Relaxed point defects in VN3Re5 (P63mc)

Each is one defect in a periodic cell, named by the atoms that it adds and removes. Nearby atoms may have rearranged, and its site needn't be the most stable one. Unless it was free, the lattice is the bulk crystal's, which may come from another functional.

One N vacancy (N53Re90V18), relaxed in r2SCAN:
161
Lattice="-8.4265 0 0 4.2133 -7.2976 0 0 0 29.3355" pbc="T T T"
V -4.213 -5.676 0.01
V -1.404 -5.679 0.016
V 1.404 -5.679 0.016
V -5.616 -3.241 0.016
V -2.811 -3.241 0.016
V 0 -3.243 0.021
V -7.019 -0.81 0.016
V -4.213 -0.811 0.02
V -1.407 -0.81 0.016
N -2.807 -6.488 1.301
N 0 -6.491 1.308
N 2.807 -6.488 1.301
N -4.213 -4.053 1.301
N -1.406 -4.055 1.319
N 1.406 -4.055 1.319
N -5.614 -1.62 1.308
N -2.812 -1.62 1.308
N 0 -1.62 1.319
Re -4.213 -5.676 2.726
Re -1.408 -5.675 2.737
Re 1.408 -5.675 2.737
Re -5.617 -3.247 2.737
Re -2.81 -3.247 2.737
Re 0 -3.243 2.745
Re -7.025 -0.808 2.737
Re -1.402 -0.808 2.737
Re -4.213 -0.811 2.759
Re -2.848 -6.464 4.818
Re 0 -6.48 4.814
Re 2.848 -6.464 4.818
Re -4.213 -4.1 4.818
Re -1.42 -4.063 4.806
Re 1.42 -4.063 4.806
Re -5.624 -1.625 4.814
Re -2.803 -1.625 4.814
Re 0 -1.603 4.806
N -1.448 -5.687 6.284
N 1.448 -5.687 6.284
N -5.586 -3.276 6.284
N -2.84 -3.276 6.284
N 0 -3.243 6.26
N -7.034 -0.768 6.284
N -4.213 -0.811 6.264
N -1.392 -0.768 6.284
Re -2.842 -6.468 7.638
Re 0 -6.483 7.637
Re 2.842 -6.468 7.638
Re -4.213 -4.092 7.638
Re -1.416 -4.061 7.632
Re 1.416 -4.061 7.632
Re -5.621 -1.623 7.637
Re -2.806 -1.623 7.637
Re 0 -1.608 7.632
Re -4.213 -5.676 9.807
Re -1.409 -5.68 9.813
Re 1.409 -5.68 9.813
Re -5.612 -3.245 9.813
Re -2.815 -3.245 9.813
Re 0 -3.243 9.795
Re -7.02 -0.805 9.813
Re -4.213 -0.811 9.787
Re -1.406 -0.805 9.813
Re -1.405 -4.054 11.944
Re 1.405 -4.054 11.944
Re 0 -1.621 11.944
Re -2.808 -6.487 11.959
Re 0 -6.487 11.957
Re 2.808 -6.487 11.959
Re -4.213 -4.054 11.959
Re -5.617 -1.621 11.957
Re -2.809 -1.621 11.957
N 0 -3.243 13.342
N -4.213 -0.811 13.342
N -4.213 -5.676 13.358
N -1.404 -5.676 13.35
N 1.404 -5.676 13.35
N -5.618 -3.244 13.35
N -2.809 -3.244 13.35
N -7.022 -0.811 13.35
N -1.404 -0.811 13.35
V -2.809 -6.487 14.669
V 0 -6.485 14.668
V 2.809 -6.487 14.669
V -4.213 -4.054 14.669
V -1.403 -4.053 14.665
V 1.403 -4.053 14.665
V -5.619 -1.622 14.668
V -2.808 -1.622 14.668
V 0 -1.624 14.665
N -4.213 -5.676 15.966
N -1.404 -5.676 15.957
N 1.404 -5.676 15.957
N -5.618 -3.243 15.957
N -2.808 -3.243 15.957
N 0 -3.243 15.955
N -7.022 -0.811 15.957
N -4.213 -0.811 15.956
N -1.404 -0.811 15.957
Re -2.808 -6.487 17.392
Re 0 -6.487 17.392
Re 2.808 -6.487 17.392
Re -4.213 -4.053 17.392
Re -1.404 -4.054 17.391
Re 1.404 -4.054 17.391
Re -5.617 -1.621 17.392
Re -2.809 -1.621 17.392
Re 0 -1.622 17.391
Re -4.213 -5.676 19.468
Re -1.404 -5.676 19.467
Re 1.404 -5.676 19.467
Re -5.618 -3.243 19.467
Re -2.808 -3.243 19.467
Re 0 -3.243 19.468
Re -7.022 -0.811 19.467
Re -4.213 -0.811 19.469
Re -1.404 -0.811 19.467
N -2.808 -6.487 20.932
N 0 -6.486 20.932
N 2.808 -6.487 20.932
N -4.213 -4.054 20.932
N -1.404 -4.054 20.933
N 1.404 -4.054 20.933
N -5.618 -1.622 20.932
N -2.808 -1.622 20.932
N 0 -1.622 20.933
Re -4.213 -5.676 22.312
Re -1.404 -5.676 22.312
Re 1.404 -5.676 22.312
Re -5.618 -3.243 22.312
Re -2.809 -3.243 22.312
Re 0 -3.243 22.313
Re -7.022 -0.811 22.312
Re -4.213 -0.811 22.312
Re -1.404 -0.811 22.312
Re -2.809 -6.487 24.483
Re 0 -6.487 24.483
Re 2.809 -6.487 24.483
Re -4.213 -4.054 24.483
Re -1.404 -4.054 24.484
Re 1.404 -4.054 24.484
Re -5.617 -1.621 24.483
Re -2.809 -1.621 24.483
Re 0 -1.622 24.484
Re -4.213 -5.676 26.636
Re -1.404 -5.676 26.637
Re 1.404 -5.676 26.637
Re -5.618 -3.243 26.637
Re -2.808 -3.243 26.637
Re 0 -3.243 26.64
Re -7.022 -0.812 26.637
Re -4.213 -0.811 26.639
Re -1.404 -0.812 26.637
N -2.808 -6.487 28.027
N 0 -6.488 28.03
N 2.808 -6.487 28.027
N -4.213 -4.053 28.027
N -1.404 -4.054 28.033
N 1.404 -4.054 28.033
N -5.617 -1.621 28.03
N -2.81 -1.621 28.03
N 0 -1.622 28.033
